Relaxed surfaces of NiBNTh (P4/nmm)

Miller indices refer to the conventional cell with roughly a = 3.7 Å, c = 7.6 Å. A slab's termination, or an adsorbate's site, needn't be the most stable one. Unless it was free, the lattice is the bulk crystal's, which may come from another functional.

A (001) slab (4 B, 4 N, 4 Ni and 4 Th atoms), relaxed in RPBE:
16
Lattice="3.6766 0 0 0 3.6766 0 0 0 28.6565" pbc="T T F"
N 2.757 2.757 7.814
Th 0.919 0.919 8.098
B 2.757 2.757 9.328
Ni 2.757 0.919 10.495
Ni 0.919 2.757 10.495
B 0.919 0.919 11.686
Th 2.757 2.757 12.949
N 0.919 0.919 13.205
N 2.757 2.757 15.452
Th 0.919 0.919 15.707
B 2.757 2.757 16.97
Ni 2.757 0.919 18.161
Ni 0.919 2.757 18.161
B 0.919 0.919 19.329
Th 2.757 2.757 20.558
N 0.919 0.919 20.843

A (001) slab with H added as an adsorbate (8 B, 1 H, 8 N, 8 Ni and 8 Th atoms), relaxed in RPBE with the first 22 atoms held:
33
Lattice="3.6766 3.6766 0 -3.6766 3.6766 0 0 0 28.6565" pbc="T T F"
N -0.919 2.757 6.564
N 2.757 2.757 6.564
Th 0.919 0.919 6.848
Th 0.919 4.596 6.848
B -0.919 2.757 8.078
B 2.757 2.757 8.078
Ni -0.919 0.919 9.245
Ni -2.757 2.757 9.245
Ni 0.919 2.757 9.245
Ni -0.919 4.596 9.245
B 0.919 0.919 10.436
B 0.919 4.596 10.436
Th -0.919 2.757 11.699
Th 2.757 2.757 11.699
N 0.919 0.919 11.955
N 0.919 4.596 11.955
N -0.919 2.757 14.202
N 2.757 2.757 14.202
Th 0.919 0.919 14.457
Th 0.919 4.596 14.457
B -0.919 2.757 15.72
B 2.757 2.757 15.72
Ni -0.919 0.919 16.808
Ni -2.757 2.757 16.922
Ni 0.919 2.757 16.922
Ni -0.919 4.596 16.952
B 0.909 0.919 18.042
B 0.93 4.596 18.042
Th -0.919 2.813 19.415
Th -0.919 6.379 19.415
N 0.656 0.919 19.502
N 1.182 4.596 19.502
H -0.919 4.596 20.926
